Relaxed structures: P2/c ZnWO4(010) on P2/c NiWO4(010)

2 cells of ZnWO4(010) on 1 of NiWO4(010), with [001] along [001]; the film is strained by −0.4% and −2.2% in the plane and +1.5% along its normal. The learned potential PET-MAD placed the film on the substrate, for up to three pairs of terminations. DFT then relaxed up to 6 Å on each side of the interface, with the rest of the substrate held and the rest of the film rigid, and the same atoms of each slab alone.

The interface (16 Ni, 128 O, 32 W and 16 Zn atoms), relaxed in r2SCAN+rVV10:
192
Lattice="4.89 0 0 -0.0401 9.1138 0 0 0 60.48" pbc="T T F"
O 4.546 1.177 7.878
O 2.77 3.378 7.876
O 4.526 5.735 7.877
O 2.751 7.935 7.876
Ni 1.202 4.556 8.38
Ni 1.182 9.112 8.38
W 3.656 2.277 8.957
W 3.636 6.834 8.957
O 2.158 1.258 9.481
O 0.262 3.3 9.482
O 2.138 5.814 9.482
O 0.242 7.858 9.482
O 4.588 1.259 10.665
O 2.721 3.3 10.661
O 4.567 5.817 10.666
O 2.701 7.857 10.662
W 1.211 2.278 11.132
W 1.191 6.835 11.132
Ni 3.646 4.554 11.98
Ni 3.626 9.111 11.98
O 1.974 1.113 12.248
O 0.451 3.445 12.248
O 1.954 5.67 12.247
O 0.43 8.002 12.248
O 4.423 1.094 13.664
O 2.892 3.463 13.664
O 4.403 5.651 13.664
O 2.871 8.02 13.664
Ni 1.222 0 13.866
Ni 1.202 4.557 13.866
W 3.657 2.278 14.788
W 3.637 6.835 14.788
O 2.094 1.265 15.19
O 0.332 3.292 15.19
O 2.073 5.822 15.19
O 0.311 7.849 15.19
O 4.538 1.265 16.411
O 2.776 3.292 16.411
O 4.518 5.822 16.411
O 2.756 7.849 16.411
W 1.212 2.278 16.813
W 1.192 6.835 16.813
Ni 3.667 0 17.735
Ni 3.647 4.557 17.735
O 1.978 1.094 17.938
O 0.447 3.463 17.938
O 1.958 5.651 17.938
O 0.427 8.02 17.938
O 4.423 1.094 19.297
O 2.892 3.463 19.297
O 4.403 5.651 19.297
O 2.871 8.02 19.297
Ni 1.222 0 19.5
Ni 1.202 4.557 19.5
W 3.657 2.278 20.422
W 3.637 6.835 20.422
O 2.094 1.265 20.824
O 0.332 3.292 20.824
O 2.073 5.822 20.824
O 0.311 7.849 20.824
O 4.538 1.265 22.045
O 2.776 3.292 22.045
O 4.518 5.822 22.045
O 2.756 7.849 22.045
W 1.212 2.278 22.447
W 1.192 6.835 22.447
Ni 3.667 0 23.369
Ni 3.647 4.557 23.369
O 1.978 1.094 23.571
O 0.447 3.463 23.571
O 1.958 5.651 23.571
O 0.427 8.02 23.571
O 4.42 1.103 24.966
O 2.895 3.455 24.965
O 4.4 5.659 24.966
O 2.875 8.012 24.965
Ni 1.222 0 25.161
Ni 1.202 4.557 25.161
W 3.657 2.279 26.098
W 3.637 6.835 26.098
O 2.099 1.265 26.503
O 0.326 3.293 26.505
O 2.079 5.822 26.503
O 0.306 7.85 26.505
O 4.547 1.24 27.73
O 2.766 3.318 27.73
O 4.527 5.797 27.73
O 2.746 7.875 27.73
W 1.212 2.28 28.136
W 1.192 6.836 28.136
Ni 3.666 0.001 29.07
Ni 3.646 4.558 29.07
O 2.028 1.175 29.289
O 0.396 3.381 29.298
O 2.008 5.732 29.289
O 0.375 7.937 29.298
O 4.456 1.106 30.864
O 2.845 3.468 30.867
O 4.436 5.663 30.864
O 2.825 8.025 30.867
Zn 1.199 2.296 31.176
Zn 1.179 6.853 31.176
W 3.656 0.014 32.034
W 3.636 4.571 32.034
O 2.121 1.047 32.476
O 0.281 3.536 32.482
O 2.101 5.603 32.476
O 0.261 8.093 32.481
O 4.557 1.025 33.674
O 2.733 3.558 33.675
O 4.537 5.582 33.674
O 2.713 8.115 33.675
W 1.21 0.013 34.118
W 1.19 4.569 34.118
Zn 3.646 2.292 34.949
Zn 3.625 6.849 34.949
O 1.953 1.18 35.251
O 0.448 3.405 35.253
O 1.933 5.737 35.251
O 0.427 7.961 35.253
O 4.384 1.19 36.669
O 2.907 3.392 36.67
O 4.364 5.747 36.669
O 2.887 7.949 36.67
Zn 1.2 2.292 36.972
Zn 1.18 6.849 36.972
W 3.653 0.015 37.803
W 3.633 4.572 37.803
O 2.102 1.017 38.244
O 0.293 3.564 38.246
O 2.082 5.574 38.244
O 0.273 8.121 38.246
O 2.736 3.564 39.449
O 2.716 8.121 39.449
O 4.546 1.017 39.451
O 4.526 5.574 39.451
W 1.207 0.012 39.892
W 1.187 4.569 39.892
Zn 3.644 2.291 40.724
Zn 3.624 6.848 40.724
O 1.936 1.193 41.022
O 0.461 3.391 41.027
O 1.916 5.75 41.022
O 0.441 7.948 41.027
O 4.384 1.19 42.443
O 2.907 3.392 42.444
O 4.364 5.747 42.443
O 2.887 7.949 42.444
Zn 1.2 2.292 42.746
Zn 1.18 6.849 42.746
W 3.653 0.015 43.577
W 3.633 4.572 43.577
O 2.102 1.017 44.017
O 0.293 3.564 44.02
O 2.082 5.574 44.017
O 0.273 8.121 44.02
O 4.546 1.017 45.225
O 2.736 3.564 45.223
O 4.526 5.574 45.225
O 2.716 8.121 45.223
W 1.207 0.012 45.666
W 1.187 4.569 45.666
Zn 3.644 2.291 46.497
Zn 3.624 6.848 46.497
O 1.936 1.193 46.796
O 0.461 3.391 46.8
O 1.916 5.75 46.796
O 0.441 7.948 46.8
O 4.4 1.184 48.199
O 2.892 3.397 48.201
O 4.38 5.741 48.199
O 2.872 7.954 48.201
Zn 1.2 2.293 48.535
Zn 1.18 6.85 48.535
W 3.653 0.016 49.321
W 3.633 4.573 49.321
O 2.125 1.02 49.794
O 0.27 3.558 49.799
O 2.105 5.577 49.794
O 0.25 8.115 49.799
O 4.594 1.037 50.971
O 2.685 3.541 50.969
O 4.574 5.594 50.971
O 2.664 8.098 50.969
W 1.203 0.005 51.503
W 1.183 4.562 51.503
Zn 3.637 2.287 52.071
Zn 3.617 6.844 52.071
O 2.099 1.119 52.568
O 0.285 3.455 52.573
O 2.079 5.676 52.568
O 0.265 8.012 52.573

The strained slab of P2/c ZnWO4(010) alone (64 O, 16 W and 16 Zn atoms), relaxed in r2SCAN+rVV10:
96
Lattice="4.89 0 0 -0.0401 9.1138 0 0 0 35.84" pbc="T T F"
O 4.536 1.12 7.079
O 2.745 3.452 7.079
O 4.516 5.676 7.079
O 2.725 8.009 7.079
Zn 1.195 2.286 7.575
Zn 1.175 6.843 7.575
W 3.651 0.007 8.153
W 3.631 4.564 8.153
O 2.149 1.035 8.681
O 0.243 3.537 8.682
O 2.129 5.592 8.681
O 0.223 8.094 8.682
O 4.569 1.019 9.852
O 2.717 3.557 9.851
O 4.549 5.575 9.852
O 2.696 8.114 9.851
W 1.208 0.011 10.325
W 1.188 4.568 10.325
Zn 3.643 2.29 11.116
Zn 3.624 6.847 11.116
O 1.956 1.179 11.447
O 0.441 3.398 11.447
O 1.937 5.736 11.447
O 0.421 7.955 11.447
O 4.381 1.188 12.855
O 2.905 3.39 12.855
O 4.361 5.745 12.855
O 2.885 7.947 12.855
Zn 1.198 2.289 13.158
Zn 1.178 6.846 13.158
W 3.651 0.012 13.988
W 3.631 4.569 13.988
O 2.1 1.014 14.429
O 0.29 3.562 14.432
O 2.08 5.571 14.429
O 0.27 8.118 14.432
O 4.544 1.014 15.637
O 2.734 3.562 15.634
O 4.524 5.571 15.637
O 2.714 8.119 15.634
W 1.205 0.009 16.078
W 1.185 4.566 16.078
Zn 3.642 2.289 16.909
Zn 3.622 6.846 16.909
O 1.934 1.19 17.208
O 0.459 3.388 17.212
O 1.914 5.747 17.208
O 0.439 7.945 17.212
O 4.381 1.188 18.628
O 2.905 3.39 18.629
O 4.361 5.745 18.628
O 2.885 7.947 18.629
Zn 1.198 2.289 18.931
Zn 1.178 6.846 18.931
W 3.651 0.012 19.762
W 3.631 4.569 19.762
O 2.1 1.014 20.203
O 0.29 3.562 20.205
O 2.08 5.571 20.203
O 0.27 8.118 20.205
O 4.544 1.014 21.411
O 2.734 3.562 21.408
O 4.524 5.571 21.411
O 2.714 8.119 21.408
W 1.205 0.009 21.851
W 1.185 4.566 21.851
Zn 3.642 2.289 22.683
Zn 3.622 6.846 22.683
O 1.934 1.19 22.982
O 0.459 3.388 22.986
O 1.914 5.747 22.982
O 0.439 7.945 22.986
O 4.398 1.181 24.385
O 2.89 3.395 24.387
O 4.378 5.738 24.385
O 2.87 7.952 24.387
Zn 1.198 2.29 24.721
Zn 1.178 6.847 24.721
W 3.651 0.013 25.507
W 3.631 4.57 25.507
O 2.123 1.018 25.98
O 0.267 3.556 25.984
O 2.103 5.575 25.98
O 0.247 8.113 25.984
O 4.591 1.034 27.156
O 2.682 3.538 27.155
O 4.572 5.591 27.156
O 2.662 8.095 27.155
W 1.201 0.002 27.688
W 1.181 4.559 27.688
Zn 3.635 2.284 28.256
Zn 3.615 6.841 28.256
O 2.096 1.117 28.753
O 0.283 3.453 28.759
O 2.076 5.673 28.753
O 0.263 8.009 28.759
